Relaxed surfaces of CrB (I41/amd)

Miller indices refer to the conventional cell with roughly a = 2.9 Å, c = 15.7 Å. A slab's termination, or an adsorbate's site, needn't be the most stable one. Unless it was free, the lattice is the bulk crystal's, which may come from another functional.

A (112) slab (24 B and 24 Cr atoms), relaxed in r2SCAN:
48
Lattice="4.1127 0 0 0 8.0631 0 0 0 24.9504" pbc="T T F"
B 1.513 2.855 7.137
B 0.543 6.886 7.137
Cr 3.605 2.259 7.409
Cr 2.564 6.291 7.409
B 3.589 0.058 7.667
B 2.58 4.089 7.667
Cr 1.522 0.712 7.759
Cr 0.534 4.744 7.759
B 3.576 3.442 9.117
B 2.593 7.474 9.117
Cr 1.542 2.814 9.321
Cr 0.515 6.846 9.321
Cr 3.614 1.234 9.679
Cr 2.555 5.265 9.68
B 1.555 0.63 9.862
B 0.501 4.661 9.862
B 1.533 3.941 11.12
B 0.524 7.973 11.12
Cr 3.592 3.334 11.271
Cr 2.577 7.366 11.271
Cr 1.541 1.757 11.692
Cr 0.516 5.789 11.692
B 3.599 1.153 11.851
B 2.57 5.185 11.852
B 2.57 0.417 13.099
B 3.599 4.449 13.099
Cr 1.541 3.844 13.258
Cr 0.516 7.876 13.258
Cr 3.592 2.267 13.68
Cr 2.577 6.299 13.679
B 1.533 1.66 13.83
B 0.524 5.692 13.83
B 0.501 0.94 15.089
B 1.555 4.972 15.089
Cr 2.555 0.336 15.271
Cr 3.614 4.368 15.271
Cr 1.542 2.788 15.63
Cr 0.515 6.819 15.63
B 3.576 2.16 15.834
B 2.593 6.191 15.834
Cr 0.534 0.858 17.192
Cr 1.523 4.889 17.192
B 2.58 1.512 17.284
B 3.589 5.544 17.284
Cr 3.605 3.342 17.541
Cr 2.564 7.374 17.541
B 1.513 2.747 17.813
B 0.544 6.778 17.813

A (112) slab with H added as an adsorbate (48 B, 48 Cr and 1 H atoms, net moment 0.3 μB), relaxed in r2SCAN with the first 48 atoms held:
97
Lattice="-8.2254 0 0 -4.1127 -8.0631 0 0 0 24.9504" pbc="T T F"
B -10.825 -5.208 5.887
B -6.713 -5.208 5.887
B -7.682 -1.177 5.887
B -3.57 -1.177 5.887
Cr -8.733 -5.804 6.159
Cr -4.62 -5.804 6.159
Cr -5.662 -1.772 6.159
Cr -1.549 -1.772 6.159
B -8.749 -8.005 6.417
B -4.637 -8.005 6.417
B -9.758 -3.974 6.417
B -5.645 -3.974 6.417
Cr -10.816 -7.351 6.509
Cr -6.703 -7.351 6.509
Cr -7.692 -3.319 6.509
Cr -3.579 -3.319 6.509
B -8.762 -4.621 7.867
B -4.65 -4.621 7.867
B -5.632 -0.59 7.867
B -1.52 -0.59 7.867
Cr -10.796 -5.249 8.071
Cr -6.684 -5.249 8.071
Cr -7.711 -1.217 8.071
Cr -3.598 -1.217 8.071
Cr -8.724 -6.829 8.429
Cr -4.611 -6.829 8.429
Cr -5.67 -2.798 8.43
Cr -1.558 -2.798 8.43
B -10.783 -7.433 8.612
B -6.671 -7.433 8.612
B -7.724 -3.402 8.612
B -3.611 -3.402 8.612
B -6.693 -4.122 9.87
B -2.58 -4.122 9.87
B -7.702 -0.09 9.87
B -3.589 -0.09 9.87
Cr -8.746 -4.729 10.021
Cr -4.633 -4.729 10.021
Cr -5.649 -0.697 10.021
Cr -1.536 -0.697 10.021
Cr -10.797 -6.306 10.442
Cr -6.685 -6.306 10.442
Cr -7.71 -2.274 10.442
Cr -3.597 -2.274 10.442
B -8.739 -6.91 10.601
B -4.626 -6.91 10.601
B -5.656 -2.879 10.602
B -1.543 -2.879 10.602
B -5.657 -7.646 11.849
B -8.74 -3.615 11.848
B -4.627 -3.615 11.848
B -9.77 -7.645 11.85
Cr -6.685 -4.219 12.008
Cr -2.572 -4.219 12.009
Cr -7.711 -0.187 12.009
Cr -3.599 -0.187 12.007
Cr -8.75 -5.794 12.432
Cr -4.634 -5.797 12.43
Cr -5.65 -1.765 12.428
Cr -1.537 -1.764 12.428
B -10.808 -6.402 12.584
B -6.693 -6.402 12.58
B -7.703 -2.371 12.579
B -3.59 -2.371 12.579
B -11.838 -7.124 13.842
B -7.726 -7.123 13.835
B -6.671 -3.091 13.836
B -2.559 -3.09 13.837
Cr -9.785 -7.73 14.018
Cr -5.671 -7.726 14.019
Cr -8.723 -3.694 14.019
Cr -4.616 -3.695 14.013
Cr -10.806 -5.279 14.401
Cr -6.682 -5.276 14.381
Cr -7.709 -1.246 14.382
Cr -3.598 -1.245 14.378
B -8.761 -5.903 14.585
B -4.651 -5.899 14.585
B -5.633 -1.871 14.583
B -1.518 -1.87 14.58
Cr -11.818 -7.224 15.95
Cr -7.694 -7.211 15.937
Cr -6.702 -3.179 15.941
Cr -2.588 -3.169 15.937
B -9.746 -6.552 16.001
B -5.668 -6.556 15.998
B -8.75 -2.524 16.033
B -4.635 -2.521 16.028
Cr -8.721 -4.723 16.293
Cr -4.645 -4.72 16.313
Cr -5.662 -0.695 16.295
Cr -1.551 -0.696 16.293
B -10.786 -5.299 16.603
B -6.721 -5.326 16.569
B -7.682 -1.296 16.567
B -3.571 -1.286 16.564
H -3.497 -5.801 17.358

A (112) slab with N added as an adsorbate (48 B, 48 Cr and 1 N atoms, net moment 0.3 μB), relaxed in r2SCAN with the first 48 atoms held:
97
Lattice="-8.2254 0 0 -4.1127 -8.0631 0 0 0 24.9504" pbc="T T F"
B -10.825 -5.208 5.887
B -6.713 -5.208 5.887
B -7.682 -1.177 5.887
B -3.57 -1.177 5.887
Cr -8.733 -5.804 6.159
Cr -4.62 -5.804 6.159
Cr -5.662 -1.772 6.159
Cr -1.549 -1.772 6.159
B -8.749 -8.005 6.417
B -4.637 -8.005 6.417
B -9.758 -3.974 6.417
B -5.645 -3.974 6.417
Cr -10.816 -7.351 6.509
Cr -6.703 -7.351 6.509
Cr -7.692 -3.319 6.509
Cr -3.579 -3.319 6.509
B -8.762 -4.621 7.867
B -4.65 -4.621 7.867
B -5.632 -0.59 7.867
B -1.52 -0.59 7.867
Cr -10.796 -5.249 8.071
Cr -6.684 -5.249 8.071
Cr -7.711 -1.217 8.071
Cr -3.598 -1.217 8.071
Cr -8.724 -6.829 8.429
Cr -4.611 -6.829 8.429
Cr -5.67 -2.798 8.43
Cr -1.558 -2.798 8.43
B -10.783 -7.433 8.612
B -6.671 -7.433 8.612
B -7.724 -3.402 8.612
B -3.611 -3.402 8.612
B -6.693 -4.122 9.87
B -2.58 -4.122 9.87
B -7.702 -0.09 9.87
B -3.589 -0.09 9.87
Cr -8.746 -4.729 10.021
Cr -4.633 -4.729 10.021
Cr -5.649 -0.697 10.021
Cr -1.536 -0.697 10.021
Cr -10.797 -6.306 10.442
Cr -6.685 -6.306 10.442
Cr -7.71 -2.274 10.442
Cr -3.597 -2.274 10.442
B -8.739 -6.91 10.601
B -4.626 -6.91 10.601
B -5.656 -2.879 10.602
B -1.543 -2.879 10.602
B -8.738 -3.611 11.85
B -4.625 -3.61 11.846
B -9.766 -7.646 11.853
B -5.655 -7.645 11.855
Cr -6.685 -4.215 12.006
Cr -2.571 -4.218 12.01
Cr -7.708 -0.187 12.003
Cr -3.596 -0.187 12.011
Cr -8.748 -5.795 12.426
Cr -4.63 -5.798 12.424
Cr -5.656 -1.763 12.429
Cr -1.529 -1.762 12.429
B -10.805 -6.409 12.58
B -6.691 -6.402 12.584
B -7.705 -2.362 12.586
B -3.592 -2.362 12.588
B -11.836 -7.127 13.838
B -7.721 -7.121 13.85
B -6.675 -3.074 13.839
B -2.553 -3.085 13.826
Cr -9.774 -7.724 14.014
Cr -5.672 -7.722 14.021
Cr -8.725 -3.679 14.022
Cr -4.625 -3.7 13.999
Cr -10.805 -5.281 14.368
Cr -6.675 -5.256 14.368
Cr -3.599 -1.262 14.378
Cr -7.714 -1.234 14.408
B -8.768 -5.884 14.561
B -4.646 -5.904 14.579
B -5.63 -1.844 14.593
B -1.539 -1.848 14.612
Cr -11.796 -7.221 15.946
Cr -6.724 -3.16 15.944
Cr -2.569 -3.24 15.907
B -4.66 -2.611 15.915
Cr -7.688 -7.098 15.969
B -9.766 -6.545 15.979
B -5.639 -6.533 15.982
B -8.761 -2.504 16.031
Cr -8.74 -4.704 16.28
Cr -4.607 -4.742 16.306
Cr -5.559 -0.702 16.402
Cr -1.625 -0.698 16.423
B -6.702 -5.283 16.544
B -10.821 -5.343 16.566
B -7.662 -1.286 16.583
B -3.558 -1.71 16.828
N -3.583 -0.398 17.258

A (112) slab (48 B and 48 Cr atoms), relaxed in r2SCAN with the first 48 atoms held:
96
Lattice="-8.2254 0 0 -4.1127 -8.0631 0 0 0 24.9504" pbc="T T F"
B -10.825 -5.208 5.887
B -6.713 -5.208 5.887
B -7.682 -1.177 5.887
B -3.57 -1.177 5.887
Cr -8.733 -5.804 6.159
Cr -4.62 -5.804 6.159
Cr -5.662 -1.772 6.159
Cr -1.549 -1.772 6.159
B -8.749 -8.005 6.417
B -4.637 -8.005 6.417
B -9.758 -3.974 6.417
B -5.645 -3.974 6.417
Cr -10.816 -7.351 6.509
Cr -6.703 -7.351 6.509
Cr -7.692 -3.319 6.509
Cr -3.579 -3.319 6.509
B -8.762 -4.621 7.867
B -4.65 -4.621 7.867
B -5.632 -0.59 7.867
B -1.52 -0.59 7.867
Cr -10.796 -5.249 8.071
Cr -6.684 -5.249 8.071
Cr -7.711 -1.217 8.071
Cr -3.598 -1.217 8.071
Cr -8.724 -6.829 8.429
Cr -4.611 -6.829 8.429
Cr -5.67 -2.798 8.43
Cr -1.558 -2.798 8.43
B -10.783 -7.433 8.612
B -6.671 -7.433 8.612
B -7.724 -3.402 8.612
B -3.611 -3.402 8.612
B -6.693 -4.122 9.87
B -2.58 -4.122 9.87
B -7.702 -0.09 9.87
B -3.589 -0.09 9.87
Cr -8.746 -4.729 10.021
Cr -4.633 -4.729 10.021
Cr -5.649 -0.697 10.021
Cr -1.536 -0.697 10.021
Cr -10.797 -6.306 10.442
Cr -6.685 -6.306 10.442
Cr -7.71 -2.274 10.442
Cr -3.597 -2.274 10.442
B -8.739 -6.91 10.601
B -4.626 -6.91 10.601
B -5.656 -2.879 10.602
B -1.543 -2.879 10.602
B -9.769 -7.647 11.849
B -5.656 -7.647 11.849
B -8.739 -3.616 11.849
B -4.626 -3.616 11.849
Cr -6.685 -4.22 12.008
Cr -2.572 -4.22 12.008
Cr -7.71 -0.188 12.008
Cr -3.597 -0.188 12.008
Cr -8.745 -5.798 12.43
Cr -4.632 -5.798 12.43
Cr -5.649 -1.767 12.43
Cr -1.536 -1.767 12.43
B -10.805 -6.405 12.58
B -6.693 -6.404 12.581
B -7.702 -2.373 12.581
B -3.589 -2.373 12.58
B -11.836 -7.126 13.839
B -7.723 -7.125 13.839
B -6.67 -3.094 13.838
B -2.558 -3.093 13.838
Cr -9.782 -7.73 14.019
Cr -5.67 -7.73 14.019
Cr -8.724 -3.698 14.022
Cr -4.611 -3.697 14.022
Cr -10.797 -5.278 14.38
Cr -6.684 -5.278 14.38
Cr -7.711 -1.247 14.38
Cr -3.599 -1.247 14.38
B -8.763 -5.907 14.584
B -4.65 -5.907 14.584
B -5.633 -1.874 14.584
B -1.52 -1.874 14.584
Cr -11.804 -7.209 15.943
Cr -7.691 -7.209 15.943
Cr -6.703 -3.178 15.941
Cr -2.59 -3.177 15.941
B -9.758 -6.554 16.034
B -5.645 -6.553 16.034
B -8.749 -2.523 16.033
B -4.636 -2.522 16.033
Cr -8.733 -4.723 16.291
Cr -4.62 -4.723 16.291
Cr -5.662 -0.692 16.293
Cr -1.549 -0.693 16.292
B -10.825 -5.319 16.563
B -6.712 -5.319 16.563
B -7.681 -1.289 16.562
B -3.569 -1.288 16.563
